Relaxed structures from a DFT study of Nb on Mo's site in free-standing monolayer 2H-MoTe2

They can include metastable forms and reference structures, such as a clean host or a free molecule. Learned potentials proposed many of the starting structures, and made any amorphous part.

A slab (Mo35NbTe72, charge +2, net moment 1 μB), relaxed in HSE06:
108
Lattice="21.0747 0 0 -10.5374 18.2512 0 0 0 20" pbc="T T F"
Te 3.517 2.03 8.181
Te 7.032 2.032 8.204
Te 10.535 2.028 8.21
Te 14.048 2.023 8.204
Te 17.567 2.025 8.248
Te 0.004 2.084 8.198
Te -1.762 5.105 8.165
Te 1.759 5.081 8.218
Te 5.272 5.067 8.224
Te 8.786 5.071 8.2
Te 12.296 5.068 8.219
Te 15.809 5.073 8.204
Te -3.515 8.111 8.215
Te 0.003 8.117 8.218
Te 3.515 8.12 8.197
Te 7.024 8.111 8.21
Te 10.539 8.107 8.201
Te 14.049 8.113 8.21
Te 5.263 11.147 8.198
Te 12.294 11.144 8.201
Te -5.262 11.152 8.206
Te -1.759 11.158 8.209
Te 1.753 11.155 8.206
Te 8.785 11.153 8.227
Te -7.028 14.18 8.229
Te -3.508 14.193 8.191
Te -0.005 14.196 8.211
Te 3.511 14.191 8.219
Te 7.014 14.186 8.211
Te 10.539 14.189 8.185
Te -8.742 17.214 8.159
Te -5.259 17.247 8.234
Te -1.751 17.232 8.203
Te 1.755 17.24 8.214
Te 5.235 17.224 8.163
Te 8.737 17.206 8.206
Mo 3.489 0.037 10
Mo 7.058 0.016 10
Mo 10.53 -0.001 10
Mo 1.806 3.042 10
Mo 5.257 3.012 10
Mo 12.296 3.028 10
Mo -1.743 3.146 10
Mo 8.78 3.053 10
Mo 15.782 3.057 10
Mo -3.497 6.069 10
Mo -0.029 6.075 10
Mo 3.512 6.109 10
Mo 7.044 6.083 10
Mo 10.529 6.088 10
Mo 14.063 6.087 10
Mo -5.272 9.13 10
Mo -1.759 9.132 10
Mo 1.772 9.132 10
Mo 5.261 9.129 10
Mo 8.789 9.108 10
Mo 12.285 9.123 10
Mo 3.515 12.15 10
Mo 14.047 12.133 10
Mo -3.513 12.182 10
Mo -0.001 12.167 10
Mo 7 12.161 10
Mo 10.563 12.188 10
Mo -5.243 15.19 10
Mo -1.771 15.206 10
Mo 1.749 15.211 10
Mo 5.267 15.239 10
Mo 8.796 15.155 10
Mo 12.26 15.21 10
Nb -10.493 18.237 10
Mo 3.533 18.244 10
Mo 6.935 18.189 10
Te 3.516 2.03 11.819
Te 7.032 2.032 11.796
Te 10.535 2.028 11.791
Te 14.048 2.023 11.796
Te 17.567 2.025 11.752
Te 0.004 2.084 11.802
Te -1.762 5.105 11.835
Te 1.759 5.081 11.782
Te 5.272 5.067 11.776
Te 8.786 5.071 11.8
Te 12.296 5.068 11.782
Te 15.809 5.073 11.797
Te -3.514 8.111 11.786
Te 0.003 8.117 11.783
Te 3.515 8.12 11.802
Te 7.024 8.112 11.789
Te 10.539 8.107 11.799
Te 14.049 8.113 11.791
Te 5.263 11.147 11.802
Te 12.294 11.144 11.799
Te -5.262 11.152 11.795
Te -1.759 11.157 11.791
Te 1.753 11.155 11.794
Te 8.785 11.153 11.773
Te -7.028 14.181 11.772
Te -3.508 14.193 11.809
Te -0.005 14.196 11.789
Te 3.511 14.19 11.78
Te 7.014 14.186 11.788
Te 10.539 14.189 11.814
Te -8.742 17.214 11.841
Te -5.26 17.247 11.767
Te -1.751 17.232 11.798
Te 1.755 17.24 11.786
Te 5.236 17.224 11.836
Te 8.737 17.206 11.793

A slab (Mo35NbTe72, charge -1), relaxed in r2SCAN+rVV10:
108
Lattice="21.2375 0 0 -10.6187 18.3922 0 0 0 20" pbc="T T F"
Te 3.534 2.04 8.215
Te 7.08 2.042 8.212
Te 10.619 2.041 8.216
Te 14.159 2.041 8.214
Te 17.704 2.039 8.218
Te 0 2.086 8.177
Te -1.772 5.123 8.206
Te 1.772 5.124 8.206
Te 5.308 5.11 8.213
Te 8.849 5.109 8.215
Te 12.389 5.109 8.215
Te 15.93 5.109 8.212
Te -3.538 8.18 8.21
Te 0.001 8.182 8.211
Te 3.539 8.181 8.211
Te 7.078 8.177 8.215
Te 10.618 8.176 8.215
Te 14.16 8.175 8.214
Te -5.304 11.239 8.211
Te -1.767 11.241 8.212
Te 1.768 11.242 8.214
Te 5.304 11.239 8.214
Te 8.846 11.243 8.215
Te 12.39 11.242 8.213
Te -7.068 14.296 8.207
Te -3.532 14.302 8.211
Te 0.001 14.303 8.215
Te 3.533 14.302 8.214
Te 7.067 14.296 8.211
Te 10.618 14.313 8.219
Te -8.812 17.349 8.177
Te 8.811 17.348 8.179
Te -5.295 17.366 8.208
Te -1.765 17.367 8.212
Te 1.766 17.366 8.214
Te 5.295 17.365 8.211
Nb 0 -0.001 9.998
Mo -1.771 3.091 10
Mo 1.772 3.092 9.999
Mo 5.311 3.066 10.003
Mo 8.849 3.065 10.007
Mo 12.389 3.064 10.007
Mo 15.928 3.066 10.004
Mo -3.54 6.142 10.004
Mo 0 6.143 10.003
Mo 3.54 6.143 10.004
Mo 7.079 6.132 10.007
Mo 10.619 6.131 10.007
Mo 14.16 6.132 10.006
Mo -5.306 9.198 10.006
Mo -1.769 9.201 10.006
Mo 1.77 9.201 10.007
Mo 5.306 9.198 10.008
Mo 8.848 9.198 10.008
Mo 12.391 9.197 10.006
Mo -7.07 12.256 10.005
Mo -3.535 12.26 10.007
Mo 0 12.261 10.009
Mo 3.534 12.26 10.01
Mo 7.07 12.256 10.008
Mo 10.619 12.261 10.005
Mo -8.826 15.314 10.001
Mo -5.298 15.32 10.004
Mo -1.766 15.324 10.008
Mo 1.766 15.324 10.01
Mo 5.298 15.32 10.008
Mo 8.827 15.314 10.003
Mo -7.058 18.381 10
Mo -3.528 18.388 10.005
Mo 0 18.388 10.009
Mo 3.529 18.387 10.008
Mo 7.057 18.38 10.003
Te 3.531 2.039 11.785
Te 7.076 2.042 11.798
Te 10.619 2.043 11.8
Te 14.162 2.042 11.799
Te 17.708 2.039 11.787
Te 0.001 2.085 11.819
Te -1.771 5.12 11.798
Te 1.771 5.12 11.797
Te 5.306 5.108 11.796
Te 8.848 5.109 11.799
Te 12.391 5.109 11.799
Te 15.932 5.109 11.797
Te -3.538 8.178 11.801
Te 0 8.178 11.8
Te 3.538 8.178 11.802
Te 7.078 8.175 11.8
Te 10.62 8.177 11.799
Te 14.161 8.175 11.799
Te -5.306 11.239 11.801
Te -1.769 11.24 11.803
Te 1.767 11.24 11.804
Te 5.305 11.238 11.804
Te 8.849 11.244 11.8
Te 12.39 11.244 11.798
Te -7.07 14.299 11.799
Te -3.536 14.303 11.801
Te -0.001 14.303 11.804
Te 3.535 14.303 11.805
Te 7.071 14.299 11.802
Te 10.62 14.316 11.787
Te -8.813 17.351 11.821
Te -5.3 17.367 11.797
Te -1.768 17.368 11.803
Te 1.767 17.368 11.805
Te 5.299 17.367 11.801
Te 8.815 17.351 11.823

A slab (Mo35NbTe72, charge -1), relaxed in HSE06:
108
Lattice="21.0747 0 0 -10.5374 18.2512 0 0 0 20" pbc="T T F"
Te 3.506 2.025 8.224
Te 7.024 2.028 8.213
Te 10.538 2.027 8.212
Te 14.053 2.025 8.212
Te 17.572 2.022 8.221
Te 0.002 2.071 8.186
Te -1.757 5.081 8.211
Te 1.759 5.082 8.211
Te 5.267 5.071 8.213
Te 8.781 5.071 8.212
Te 12.296 5.07 8.211
Te 15.81 5.069 8.212
Te -3.511 8.115 8.209
Te 0 8.116 8.21
Te 3.511 8.116 8.21
Te 7.024 8.114 8.212
Te 10.538 8.114 8.212
Te 14.052 8.113 8.212
Te -5.265 11.153 8.209
Te -1.756 11.153 8.21
Te 1.753 11.153 8.209
Te 5.263 11.152 8.209
Te 8.779 11.158 8.212
Te 12.294 11.157 8.212
Te -7.015 14.188 8.21
Te -3.509 14.193 8.21
Te -0.002 14.193 8.208
Te 3.505 14.192 8.209
Te 7.013 14.188 8.209
Te 10.537 14.204 8.222
Te -8.743 17.215 8.186
Te -5.257 17.234 8.211
Te -1.754 17.235 8.209
Te 1.752 17.234 8.208
Te 5.256 17.232 8.209
Te 8.745 17.214 8.185
Nb 0.001 -0.001 10.001
Mo 5.271 3.045 9.999
Mo 8.782 3.042 9.997
Mo 12.295 3.041 9.996
Mo 15.807 3.042 9.997
Mo -1.758 3.067 9.999
Mo 1.76 3.069 10
Mo -3.513 6.095 9.998
Mo 0.001 6.096 9.999
Mo 3.514 6.096 9.999
Mo 7.025 6.086 9.998
Mo 10.539 6.085 9.997
Mo 14.052 6.084 9.997
Mo -5.264 9.128 9.997
Mo -1.756 9.129 9.997
Mo 1.755 9.13 9.997
Mo 5.265 9.128 9.997
Mo 8.78 9.128 9.997
Mo 12.296 9.127 9.997
Mo -7.016 12.161 9.998
Mo -3.509 12.166 9.997
Mo -0.001 12.167 9.996
Mo 3.506 12.165 9.996
Mo 7.014 12.162 9.997
Mo 10.537 12.166 9.998
Mo -8.76 15.193 9.999
Mo -5.258 15.204 9.998
Mo -1.753 15.207 9.997
Mo 1.75 15.206 9.996
Mo 5.255 15.203 9.997
Mo 8.759 15.192 9.999
Mo -7 18.241 10
Mo -3.502 18.248 9.998
Mo 0 18.247 9.996
Mo 3.501 18.245 9.996
Mo 7 18.239 9.998
Te 3.507 2.025 11.776
Te 7.025 2.028 11.783
Te 10.539 2.027 11.781
Te 14.052 2.025 11.781
Te 17.57 2.022 11.775
Te 0.001 2.072 11.815
Te -1.758 5.082 11.786
Te 1.759 5.083 11.788
Te 5.268 5.072 11.784
Te 8.782 5.071 11.782
Te 12.296 5.069 11.781
Te 15.81 5.069 11.782
Te -3.511 8.116 11.786
Te 0 8.117 11.785
Te 3.511 8.117 11.786
Te 7.024 8.114 11.782
Te 10.538 8.114 11.782
Te 14.052 8.112 11.782
Te -5.264 11.152 11.785
Te -1.755 11.154 11.784
Te 1.753 11.154 11.784
Te 5.262 11.153 11.785
Te 8.779 11.157 11.782
Te 12.294 11.156 11.783
Te -7.014 14.187 11.787
Te -3.507 14.193 11.785
Te -0.002 14.193 11.784
Te 3.504 14.192 11.784
Te 7.012 14.187 11.786
Te 10.537 14.203 11.776
Te -8.742 17.214 11.815
Te -5.255 17.233 11.787
Te -1.752 17.235 11.785
Te 1.752 17.233 11.784
Te 5.255 17.232 11.785
Te 8.743 17.214 11.814

A slab (Mo35NbTe72, charge -2, net moment 1 μB), relaxed in r2SCAN+rVV10:
108
Lattice="21.2375 0 0 -10.6187 18.3922 0 0 0 20" pbc="T T F"
Te 3.529 2.037 8.217
Te 7.074 2.038 8.21
Te 10.617 2.039 8.211
Te 14.161 2.038 8.21
Te 17.707 2.038 8.217
Te 0 2.084 8.18
Te -1.772 5.12 8.207
Te 1.771 5.12 8.206
Te 5.305 5.106 8.209
Te 8.847 5.105 8.209
Te 12.388 5.105 8.209
Te 15.931 5.105 8.21
Te -3.54 8.177 8.206
Te -0.001 8.179 8.208
Te 3.539 8.177 8.206
Te 7.078 8.172 8.211
Te 10.618 8.172 8.209
Te 14.158 8.172 8.211
Te -5.307 11.235 8.206
Te -1.769 11.238 8.207
Te 1.768 11.239 8.207
Te 5.306 11.236 8.205
Te 8.848 11.241 8.21
Te 12.388 11.241 8.21
Te -7.07 14.296 8.206
Te -3.536 14.299 8.208
Te -0.001 14.301 8.207
Te 3.534 14.3 8.208
Te 7.069 14.296 8.206
Te 10.618 14.314 8.217
Te -8.815 17.349 8.18
Te 8.814 17.35 8.18
Te -5.3 17.364 8.206
Te -1.768 17.365 8.206
Te 1.766 17.365 8.206
Te 5.299 17.364 8.206
Nb 0 0 10
Mo -1.771 3.089 10
Mo 1.77 3.09 10
Mo 5.306 3.063 9.999
Mo 8.845 3.062 9.999
Mo 12.389 3.062 9.999
Mo 15.93 3.062 10
Mo -3.54 6.14 10
Mo 0 6.142 10
Mo 3.539 6.139 9.999
Mo 7.077 6.127 9.999
Mo 10.618 6.128 9.999
Mo 14.159 6.125 9.999
Mo -5.307 9.196 9.999
Mo -1.772 9.198 9.999
Mo 1.771 9.199 9.999
Mo 5.306 9.197 9.999
Mo 8.85 9.195 9.999
Mo 12.386 9.195 9.999
Mo -7.07 12.255 9.999
Mo -3.539 12.255 9.999
Mo -0.001 12.259 9.999
Mo 3.537 12.256 9.999
Mo 7.069 12.255 9.999
Mo 10.618 12.262 9.999
Mo -8.828 15.313 10
Mo -5.301 15.319 9.999
Mo -1.767 15.323 9.999
Mo 1.765 15.324 9.999
Mo 5.3 15.32 9.999
Mo 8.827 15.313 10
Mo -7.059 18.379 10
Mo -3.533 18.384 9.999
Mo -0.001 18.385 9.999
Mo 3.531 18.383 9.999
Mo 7.057 18.38 10
Te 3.53 2.038 11.782
Te 7.075 2.038 11.789
Te 10.617 2.039 11.788
Te 14.16 2.038 11.788
Te 17.706 2.037 11.783
Te 0 2.085 11.82
Te -1.771 5.121 11.792
Te 1.771 5.121 11.793
Te 5.305 5.106 11.789
Te 8.847 5.105 11.789
Te 12.388 5.105 11.789
Te 15.931 5.105 11.789
Te -3.54 8.177 11.793
Te 0 8.18 11.791
Te 3.539 8.177 11.792
Te 7.078 8.173 11.787
Te 10.618 8.172 11.79
Te 14.158 8.172 11.787
Te -5.307 11.235 11.793
Te -1.769 11.239 11.791
Te 1.768 11.239 11.791
Te 5.305 11.236 11.792
Te 8.848 11.241 11.788
Te 12.388 11.241 11.788
Te -7.07 14.296 11.793
Te -3.536 14.299 11.79
Te -0.001 14.301 11.791
Te 3.534 14.3 11.79
Te 7.069 14.296 11.792
Te 10.618 14.314 11.782
Te -8.815 17.349 11.82
Te 8.813 17.349 11.819
Te -5.3 17.363 11.793
Te -1.768 17.365 11.792
Te 1.766 17.365 11.792
Te 5.298 17.363 11.793

A slab (Mo35NbTe72, charge -2, net moment 1 μB), relaxed in r2SCAN+rVV10:
108
Lattice="21.2375 0 0 -10.6187 18.3922 0 0 0 20" pbc="T T F"
Te 3.532 2.037 8.216
Te 7.078 2.042 8.209
Te 10.622 2.043 8.21
Te 14.165 2.041 8.21
Te 17.71 2.038 8.215
Te 0.003 2.082 8.18
Te -1.769 5.12 8.205
Te 1.772 5.12 8.207
Te 5.306 5.107 8.209
Te 8.85 5.108 8.209
Te 12.392 5.108 8.208
Te 15.934 5.108 8.21
Te -3.538 8.178 8.205
Te 0.001 8.179 8.207
Te 3.54 8.178 8.205
Te 7.079 8.174 8.211
Te 10.619 8.174 8.208
Te 14.16 8.174 8.21
Te -5.303 11.238 8.207
Te -1.766 11.24 8.207
Te 1.77 11.24 8.207
Te 5.307 11.238 8.207
Te 8.85 11.242 8.209
Te 12.391 11.241 8.208
Te -7.066 14.297 8.206
Te -3.532 14.302 8.207
Te 0.002 14.304 8.208
Te 3.537 14.303 8.208
Te 7.072 14.296 8.204
Te 10.624 14.313 8.216
Te -8.81 17.348 8.179
Te 8.82 17.348 8.18
Te -5.296 17.365 8.206
Te -1.765 17.369 8.206
Te 1.769 17.369 8.205
Te 5.303 17.364 8.206
Mo -1.768 3.089 9.999
Mo 1.772 3.089 9.999
Mo 5.309 3.064 9.999
Mo 8.85 3.064 9.998
Mo 12.394 3.066 9.999
Mo 15.935 3.063 9.998
Mo -3.536 6.142 9.999
Mo 0.001 6.141 9.999
Mo 3.539 6.141 9.999
Mo 7.079 6.127 9.999
Mo 10.621 6.129 9.999
Mo 14.161 6.129 9.999
Mo -5.304 9.196 9.999
Mo -1.77 9.2 9.999
Mo 1.772 9.199 9.999
Mo 5.306 9.198 9.999
Mo 8.85 9.196 9.999
Mo 12.388 9.197 9.999
Mo -7.07 12.255 9.999
Mo -3.533 12.26 9.999
Mo 0.002 12.261 9.999
Mo 3.538 12.259 9.999
Mo 7.073 12.258 9.999
Mo 10.622 12.261 9.999
Mo -8.823 15.314 9.999
Mo -5.296 15.32 9.999
Mo -1.765 15.327 9.999
Mo 1.768 15.328 9.999
Mo 5.305 15.319 9.998
Mo 8.83 15.312 9.998
Nb -10.613 18.39 10
Mo -7.055 18.379 9.999
Mo -3.53 18.388 9.999
Mo 0.003 18.388 9.998
Mo 3.533 18.386 9.998
Mo 7.063 18.381 9.998
Te 3.532 2.038 11.782
Te 7.078 2.042 11.788
Te 10.622 2.043 11.787
Te 14.165 2.041 11.787
Te 17.71 2.038 11.782
Te 0.002 2.083 11.819
Te -1.769 5.12 11.792
Te 1.772 5.121 11.792
Te 5.306 5.107 11.788
Te 8.85 5.108 11.789
Te 12.392 5.108 11.79
Te 15.934 5.107 11.787
Te -3.538 8.178 11.792
Te 0.001 8.179 11.79
Te 3.54 8.178 11.792
Te 7.078 8.174 11.787
Te 10.619 8.174 11.789
Te 14.16 8.174 11.787
Te -5.303 11.237 11.791
Te -1.766 11.24 11.791
Te 1.77 11.24 11.791
Te 5.308 11.238 11.791
Te 8.85 11.242 11.788
Te 12.391 11.241 11.79
Te -7.066 14.297 11.792
Te -3.531 14.302 11.791
Te 0.002 14.304 11.79
Te 3.537 14.303 11.789
Te 7.073 14.297 11.792
Te 10.622 14.313 11.78
Te -8.809 17.347 11.821
Te 8.817 17.347 11.818
Te -5.294 17.365 11.792
Te -1.764 17.37 11.792
Te 1.769 17.369 11.792
Te 5.303 17.365 11.79

A slab (Mo35NbTe72, charge +1), relaxed in rev-vdW-DF2:
108
Lattice="21.2289 0 0 -10.6145 18.3848 0 0 0 20" pbc="T T F"
Te -8.811 17.345 8.142
Te 3.541 2.043 8.187
Te 7.083 2.044 8.183
Te 10.612 2.043 8.187
Te 14.151 2.043 8.185
Te 17.702 2.037 8.212
Te 0.003 2.085 8.169
Te -1.773 5.13 8.168
Te 1.773 5.119 8.192
Te 5.307 5.106 8.196
Te 8.847 5.109 8.186
Te 12.386 5.106 8.191
Te 15.922 5.107 8.187
Te -3.537 8.173 8.191
Te 0 8.174 8.192
Te 3.539 8.178 8.182
Te 7.077 8.171 8.189
Te 10.614 8.168 8.186
Te 14.152 8.173 8.186
Te -5.303 11.232 8.187
Te -1.768 11.238 8.186
Te 1.769 11.235 8.188
Te 5.301 11.23 8.18
Te 8.847 11.235 8.192
Te 12.386 11.229 8.183
Te -7.074 14.293 8.199
Te -3.531 14.295 8.18
Te -0.004 14.296 8.184
Te 3.534 14.297 8.188
Te 7.069 14.291 8.192
Te 10.617 14.297 8.183
Te 8.81 17.342 8.166
Te -5.299 17.365 8.198
Te -1.766 17.362 8.187
Te 1.767 17.362 8.19
Te 5.285 17.356 8.165
Mo 3.528 0.001 10.001
Mo 7.089 0.009 10.001
Mo 10.615 0.001 9.999
Mo 14.159 0 9.999
Mo -1.757 3.125 10.001
Mo 1.789 3.076 10.002
Mo 5.315 3.05 10.001
Mo 8.845 3.069 10
Mo 12.381 3.057 10
Mo 15.914 3.066 10
Mo -3.534 6.123 10.001
Mo -0.013 6.125 10.002
Mo 3.539 6.149 10.002
Mo 7.08 6.129 10.001
Mo 10.615 6.128 10
Mo 14.157 6.134 10
Mo -5.308 9.191 10
Mo -1.769 9.202 10.001
Mo 1.773 9.193 10.001
Mo 5.305 9.193 10
Mo 8.849 9.191 10
Mo 12.379 9.19 10
Mo 7.06 12.244 9.999
Mo 14.152 12.241 10
Mo -3.536 12.258 10
Mo 0.001 12.256 10
Mo 3.54 12.254 9.999
Mo 10.628 12.258 9.999
Mo -5.287 15.31 10
Mo -1.769 15.317 10
Mo 1.76 15.314 9.999
Mo 5.299 15.333 9.998
Mo 8.851 15.301 9.999
Mo 12.374 15.33 10
Mo 7.031 18.343 9.999
Nb -10.591 18.37 10
Te 3.541 2.042 11.816
Te 7.084 2.044 11.819
Te 10.612 2.042 11.813
Te 14.151 2.042 11.814
Te 17.701 2.035 11.788
Te 0.002 2.084 11.832
Te -1.774 5.129 11.835
Te 1.773 5.118 11.812
Te 5.308 5.106 11.807
Te 8.847 5.109 11.815
Te 12.386 5.105 11.809
Te 15.921 5.106 11.813
Te -3.538 8.173 11.811
Te 0 8.174 11.811
Te 3.54 8.179 11.82
Te 7.078 8.172 11.812
Te 10.613 8.169 11.814
Te 14.151 8.173 11.814
Te -5.304 11.233 11.814
Te -1.768 11.239 11.816
Te 1.77 11.236 11.812
Te 5.301 11.231 11.819
Te 8.847 11.236 11.806
Te 12.386 11.229 11.817
Te -7.074 14.293 11.801
Te -3.531 14.295 11.821
Te -0.003 14.297 11.815
Te 3.534 14.298 11.809
Te 7.069 14.291 11.805
Te 10.616 14.297 11.815
Te 8.81 17.341 11.833
Te -5.299 17.364 11.803
Te -1.765 17.362 11.813
Te 1.768 17.362 11.808
Te 5.285 17.355 11.832
Te -8.812 17.344 11.858

A slab (Mo80NbTe162, charge +1), relaxed in r2SCAN+rVV10:
243
Lattice="31.8562 0 0 -15.9281 27.5883 0 0 0 20" pbc="T T F"
Te 3.543 2.042 8.202
Te 7.089 2.042 8.202
Te 10.623 2.042 8.219
Te 14.161 2.044 8.221
Te 17.698 2.044 8.222
Te 21.232 2.046 8.214
Te 24.772 2.046 8.209
Te 28.323 2.04 8.23
Te 0 2.089 8.182
Te -1.777 5.135 8.181
Te 1.774 5.122 8.202
Te 5.313 5.107 8.21
Te 8.856 5.109 8.205
Te 12.395 5.107 8.214
Te 15.93 5.108 8.221
Te 19.466 5.111 8.221
Te 23.005 5.11 8.225
Te 26.542 5.111 8.209
Te -3.546 8.179 8.214
Te -0.002 8.18 8.204
Te 3.542 8.184 8.188
Te 7.083 8.174 8.198
Te 10.623 8.172 8.208
Te 14.163 8.173 8.215
Te 17.701 8.173 8.222
Te 21.235 8.175 8.221
Te 24.771 8.178 8.213
Te -5.314 11.243 8.215
Te -1.774 11.246 8.201
Te 1.768 11.243 8.198
Te 5.31 11.241 8.195
Te 8.853 11.239 8.196
Te 12.394 11.237 8.206
Te 15.932 11.236 8.215
Te 19.469 11.239 8.221
Te 23.006 11.239 8.222
Te -7.081 14.306 8.218
Te -3.543 14.306 8.212
Te -0.005 14.307 8.203
Te 3.537 14.308 8.194
Te 7.08 14.305 8.194
Te 10.621 14.302 8.196
Te 14.163 14.303 8.209
Te 17.702 14.301 8.215
Te 21.239 14.303 8.221
Te -8.846 17.367 8.217
Te -5.311 17.37 8.218
Te -1.773 17.373 8.21
Te 1.767 17.373 8.202
Te 5.306 17.371 8.194
Te 8.848 17.37 8.196
Te 12.391 17.368 8.201
Te 15.932 17.365 8.206
Te 19.471 17.368 8.22
Te -10.611 20.429 8.215
Te -7.077 20.435 8.221
Te -3.539 20.436 8.216
Te -0.004 20.438 8.21
Te 3.536 20.439 8.203
Te 7.075 20.436 8.199
Te 10.612 20.429 8.189
Te 14.161 20.434 8.211
Te 17.704 20.428 8.204
Te -12.382 23.491 8.222
Te -8.839 23.495 8.208
Te -5.307 23.499 8.22
Te -1.77 23.503 8.218
Te 1.767 23.503 8.213
Te 5.302 23.502 8.202
Te 8.842 23.5 8.205
Te 12.38 23.492 8.205
Te 15.931 23.498 8.201
Te -14.121 26.545 8.161
Te 14.12 26.544 8.182
Te -10.606 26.565 8.22
Te -7.07 26.563 8.215
Te -3.535 26.565 8.217
Te -0.002 26.567 8.218
Te 3.535 26.569 8.215
Te 7.072 26.569 8.215
Te 10.593 26.56 8.183
Mo 3.535 0.002 10.001
Mo 7.095 0.009 10.007
Mo 14.158 0 10.016
Mo 17.695 -0.002 10.014
Mo 21.231 0.005 10.01
Mo 24.783 0 10.003
Mo -1.761 3.129 9.998
Mo 1.79 3.081 9.996
Mo 5.317 3.051 9.999
Mo 8.846 3.07 10.006
Mo 12.39 3.068 10.013
Mo 15.929 3.065 10.017
Mo 19.47 3.067 10.016
Mo 23.003 3.055 10.011
Mo 26.537 3.07 10.004
Mo -3.536 6.126 10.003
Mo -0.013 6.13 9.995
Mo 7.088 6.134 9.997
Mo 10.622 6.128 10.005
Mo 14.159 6.133 10.013
Mo 17.697 6.129 10.018
Mo 21.233 6.133 10.017
Mo 24.783 6.14 10.011
Mo 3.54 6.155 9.993
Mo -1.77 9.209 9.999
Mo 1.778 9.199 9.992
Mo 5.309 9.196 9.99
Mo 8.849 9.201 9.995
Mo 12.39 9.196 10.004
Mo 15.929 9.195 10.013
Mo 19.468 9.198 10.018
Mo 23.007 9.194 10.016
Mo 26.539 9.198 10.009
Mo -7.079 12.265 10.014
Mo -3.538 12.261 10.006
Mo -0.002 12.262 9.996
Mo 3.54 12.267 9.989
Mo 7.081 12.26 9.989
Mo 10.619 12.261 9.995
Mo 14.16 12.261 10.005
Mo 17.696 12.26 10.013
Mo 21.238 12.26 10.017
Mo -8.849 15.327 10.016
Mo -5.309 15.325 10.012
Mo -1.77 15.329 10.003
Mo 1.77 15.326 9.994
Mo 5.309 15.327 9.989
Mo 8.851 15.326 9.99
Mo 12.384 15.324 9.996
Mo 15.932 15.326 10.006
Mo 19.467 15.324 10.014
Mo -10.611 18.389 10.014
Mo -7.08 18.39 10.015
Mo -3.539 18.392 10.011
Mo 0.001 18.392 10.003
Mo 3.541 18.393 9.995
Mo 7.075 18.389 9.99
Mo 10.618 18.393 9.992
Mo 14.161 18.384 9.998
Mo 17.691 18.392 10.007
Mo 12.368 21.444 9.995
Mo 19.469 21.438 10.008
Mo -8.847 21.46 10.013
Mo -5.304 21.455 10.014
Mo -1.769 21.457 10.011
Mo 1.768 21.456 10.004
Mo 5.308 21.459 9.997
Mo 8.851 21.45 9.994
Mo 15.943 21.459 10
Mo -10.598 24.512 10.008
Mo -7.08 24.519 10.013
Mo -3.539 24.524 10.015
Mo 0.001 24.523 10.012
Mo 3.541 24.522 10.007
Mo 7.068 24.515 10.001
Mo 10.611 24.534 9.997
Mo 14.159 24.5 9.997
Mo 17.691 24.526 10.002
Mo 12.339 27.548 9.999
Nb -15.907 27.576 9.997
Mo -5.302 27.583 10.013
Te 3.54 2.046 11.795
Te 7.083 2.047 11.806
Te 10.616 2.045 11.802
Te 14.157 2.045 11.81
Te 17.699 2.042 11.81
Te 21.236 2.042 11.812
Te 24.779 2.041 11.804
Te 28.329 2.037 11.771
Te 0.002 2.089 11.812
Te -1.771 5.134 11.815
Te 1.776 5.124 11.787
Te 5.309 5.112 11.782
Te 8.849 5.114 11.8
Te 12.387 5.112 11.807
Te 15.925 5.11 11.812
Te 19.467 5.109 11.814
Te 23.01 5.107 11.802
Te 26.55 5.109 11.803
Te -3.537 8.178 11.793
Te 0.004 8.18 11.786
Te 3.544 8.186 11.795
Te 7.079 8.178 11.789
Te 10.615 8.177 11.795
Te 14.155 8.177 11.806
Te 17.697 8.175 11.811
Te 21.237 8.175 11.814
Te 24.778 8.176 11.812
Te -5.307 11.241 11.805
Te -1.766 11.244 11.8
Te 1.774 11.243 11.786
Te 5.31 11.242 11.783
Te 8.847 11.243 11.789
Te 12.385 11.242 11.796
Te 15.924 11.241 11.806
Te 19.466 11.242 11.812
Te 23.009 11.24 11.81
Te -7.077 14.306 11.81
Te -3.535 14.304 11.802
Te 0.004 14.304 11.792
Te 3.542 14.306 11.787
Te 7.079 14.305 11.783
Te 10.615 14.304 11.79
Te 14.154 14.307 11.796
Te 17.695 14.305 11.807
Te 21.236 14.305 11.811
Te -8.847 17.369 11.813
Te -5.307 17.369 11.807
Te -1.766 17.369 11.801
Te 1.774 17.368 11.791
Te 5.309 17.367 11.787
Te 8.847 17.368 11.784
Te 12.385 17.369 11.79
Te 15.924 17.368 11.802
Te 19.465 17.371 11.803
Te -10.616 20.432 11.808
Te -7.078 20.436 11.808
Te -3.535 20.433 11.809
Te 0.003 20.433 11.801
Te 3.542 20.433 11.793
Te 7.078 20.431 11.787
Te 10.611 20.427 11.797
Te 14.156 20.435 11.785
Te 17.697 20.431 11.806
Te -12.388 23.494 11.79
Te -8.843 23.498 11.815
Te -5.309 23.5 11.808
Te -1.768 23.5 11.807
Te 1.773 23.497 11.802
Te 5.308 23.495 11.801
Te 8.846 23.494 11.789
Te 12.379 23.489 11.787
Te 15.927 23.5 11.798
Te -14.124 26.547 11.839
Te 14.12 26.543 11.813
Te -10.611 26.569 11.791
Te -7.075 26.566 11.807
Te -3.537 26.565 11.812
Te -0.001 26.564 11.81
Te 3.539 26.563 11.806
Te 7.077 26.563 11.794
Te 10.597 26.555 11.816
